Relaxed surfaces of Sr2As2O7 (C2/m)

Miller indices refer to the conventional cell with roughly a = 7.4 Å, b = 9.8 Å, c = 5.0 Å, beta = 100.0°. A slab's termination, or an adsorbate's site, needn't be the most stable one. Unless it was free, the lattice is the bulk crystal's, which may come from another functional.

A (110) slab (4 As, 14 O and 4 Sr atoms), relaxed in r2SCAN with the first 10 atoms held:
22
Lattice="4.9993 0 0 0.6783 6.1148 0 0 0 25.6034" pbc="T T F"
O 1.535 3.994 10.406
As 2.451 5.168 11.166
Sr 4.999 2.414 11.661
O 3.729 4.534 12.025
O 0.856 0.125 12.062
O 3.465 1.683 13.542
O 1.27 3.388 13.579
Sr 4.999 5.508 13.942
As 2.548 2.755 14.438
O 3.465 3.928 15.197
O 2.487 1.571 7.596
O 4.632 5.317 7.985
Sr 0.933 3.315 8.157
As 3.409 0.637 8.619
O 4.57 1.659 9.303
O 2.365 0.238 9.994
O 1.956 1.57 15.609
O 4.75 0.149 16.3
As 0.912 1.17 16.984
Sr 4.066 4.607 17.446
O 0.368 2.605 17.618
O 1.834 0.236 18.007

A (11-1) slab (6 As, 21 O and 6 Sr atoms), relaxed in r2SCAN with the first 11 atoms held:
33
Lattice="6.1523 0 0 -2.2729 7.1342 0 0 0 28.7382" pbc="T T F"
O 5.82 0.586 12.901
O 1.462 3.905 12.922
As 0.195 4.976 13.125
Sr 1.848 1.548 13.575
O 0.684 6.449 13.73
O -0.827 4.279 14.369
O 3.815 2.109 15.009
Sr 2.65 7.01 15.164
As 4.304 3.581 15.613
O 0.952 0.837 15.837
O 3.037 4.652 15.817
O 1.154 1.551 8.812
O 4.871 3.272 8.906
As 0.262 2.847 9.364
O 1.182 4.252 9.577
Sr 0.198 6.703 9.837
O 2.691 6.736 10.44
Sr 3.319 4.091 10.777
O -0.062 2.255 11.052
As 5.041 0.926 11.479
O 3.458 1.553 11.522
O -0.751 5.257 11.758
O -0.902 3.3 16.98
O 1.041 7.005 17.216
As 1.731 0.497 17.259
O -1.592 6.302 17.686
Sr 1.18 4.466 17.961
O 1.808 1.821 18.298
Sr 4.301 1.854 18.901
O 3.317 4.306 19.161
As 4.237 5.71 19.374
O -0.373 5.285 19.832
O 3.345 7.007 19.926

A (021) slab (6 As, 21 O and 6 Sr atoms), relaxed in r2SCAN with the first 11 atoms held:
33
Lattice="7.3836 0 0 2.7732 6.955 0 0 0 25.4899" pbc="T T F"
O 2.197 1.683 11.177
O 8.099 4.49 12.015
Sr 7.384 2.123 12.364
As 4.935 4.921 12.447
O 5.888 0.174 12.684
O 3.233 5.219 12.745
O 5.187 3.309 12.806
As 8.913 5.517 13.043
Sr 3.692 1.36 13.126
O 5.75 5.947 13.475
O 1.495 1.8 14.312
O 5.891 2.945 7.901
O 2.353 1.041 8.521
O 5.763 0.016 8.645
As 5.785 1.682 8.963
O 2.37 3.8 9.317
Sr 7.373 4.564 9.438
Sr 3.529 6.403 9.397
As 2.725 2.187 9.666
O 7.124 1.874 9.992
O 4.45 2.04 10.052
O 5.203 5.267 10.823
O 8.645 5.17 14.666
O 6.625 1.443 15.438
O 3.951 1.608 15.498
As 0.967 1.295 15.824
Sr 2.936 4.035 16.093
Sr 6.476 5.873 16.052
O 4.095 6.638 16.173
As 5.29 1.801 16.527
O 5.312 3.467 16.845
O 1.339 2.442 16.969
O 5.184 0.538 17.589

A (20-1) slab (16 As, 56 O and 16 Sr atoms), relaxed in r2SCAN with the first 34 atoms held:
88
Lattice="7.4875 0 0 -2.035 14.836 0 0 0 28.2606" pbc="T T F"
O 4.919 2.24 12.445
As 3.664 3.335 12.44
O 3.902 9.658 12.445
As 2.647 10.753 12.44
Sr -0.104 2.641 12.523
Sr 3.839 7.162 12.523
Sr -1.122 10.059 12.523
Sr 2.822 14.58 12.523
O 7.321 0.145 12.6
As 0.071 6.469 12.605
O 6.303 7.563 12.6
As -0.947 13.887 12.605
O -0.358 4.992 13.259
O 1.475 7.095 13.259
O -1.376 12.41 13.259
O 0.458 14.513 13.259
O 3.31 3.643 14.13
O 2.293 11.061 14.13
O 5.145 0.192 15.001
O 6.979 2.295 15.001
O 4.127 7.61 15.001
O 5.961 9.713 15.001
Sr 2.781 0.125 15.738
As 6.549 0.818 15.656
Sr 6.724 4.646 15.738
O -0.701 7.142 15.66
Sr 1.764 7.543 15.738
As 5.532 8.236 15.656
Sr 5.707 12.064 15.738
O -1.718 14.56 15.66
As 2.956 3.952 15.82
O 1.701 5.047 15.816
As 1.939 11.37 15.82
O 0.684 12.465 15.816
O 5.965 0.868 7.869
O -0.703 5.741 8.598
O 5.734 12.749 8.728
Sr 3.407 13.396 8.738
O 1.918 0.229 8.881
O 0.994 12.524 8.866
O 2.027 5.137 8.951
O 1.12 7.8 9.026
O 4.302 2.787 9.137
O 3.304 10.302 9.194
As 5.577 1.652 9.292
Sr 1.788 2.544 9.254
Sr 4.587 5.145 9.342
As 0.75 6.197 9.254
Sr 0.801 10.117 9.305
As -0.357 13.481 9.255
As 4.368 9.307 9.926
O 6.892 2.476 10.011
O 4.103 7.695 10.076
O 5.924 9.804 10.088
O 5.06 0.35 10.266
O 0.525 5.925 11.012
O -0.396 13.295 11.028
O 3.091 12.18 11.742
O 2.245 2.789 11.753
O 4.105 4.828 11.794
O 1.274 10.065 11.762
O 2.512 2.524 16.518
O 4.329 4.64 16.499
O 1.497 9.877 16.466
O 3.358 11.916 16.507
O 5.999 1.41 17.232
O 5.078 8.78 17.249
O 0.543 14.355 17.994
O -0.321 4.901 18.173
O 1.499 7.01 18.185
O -1.29 12.229 18.25
As 1.235 5.398 18.335
Sr 1.016 9.56 18.919
As 5.96 1.224 19.005
Sr 4.802 4.588 18.956
As 4.853 8.507 19.007
Sr 3.815 12.161 19.007
As 0.025 13.053 18.969
O 2.298 4.403 19.067
O 1.301 11.918 19.123
O 4.483 6.905 19.235
O 3.576 9.568 19.31
O 4.609 2.18 19.395
O 3.685 14.476 19.38
Sr 2.196 1.309 19.522
O -0.131 1.956 19.533
O -1.182 8.964 19.663
O -0.362 13.837 20.392

A (110) slab (6 As, 21 O and 6 Sr atoms), relaxed in r2SCAN with the first 15 atoms held:
33
Lattice="4.9993 0 0 0.6783 6.1148 0 0 0 31.4449" pbc="T T F"
O 3.729 4.534 12.025
O 0.856 0.125 12.062
O 3.465 1.683 13.542
O 1.27 3.388 13.579
Sr 4.999 5.508 13.942
As 2.548 2.755 14.438
O 3.465 3.928 15.197
O 1.821 1.808 15.722
O 0.856 5.802 16.248
As 1.094 0.86 17.007
Sr 4.321 4.222 17.503
O 2.373 0.227 17.866
O 5.177 1.932 17.903
O 2.786 3.49 19.383
O 0.592 5.196 19.42
O 2.54 1.655 7.618
O 4.558 5.349 8.026
Sr 0.982 3.415 8.107
As 3.464 0.721 8.638
O 4.709 1.69 9.24
O 2.529 0.44 10.131
O 1.701 4.093 10.266
As 2.521 5.27 11.14
Sr 5.041 2.413 11.633
Sr 3.601 1.202 19.811
As 1.8 4.459 20.305
O 2.62 5.636 21.178
O 1.113 3.175 21.314
O 3.933 1.925 22.205
As 5.179 2.894 22.807
Sr 2.661 0.2 23.338
O 4.762 4.381 23.419
O 1.102 1.96 23.827
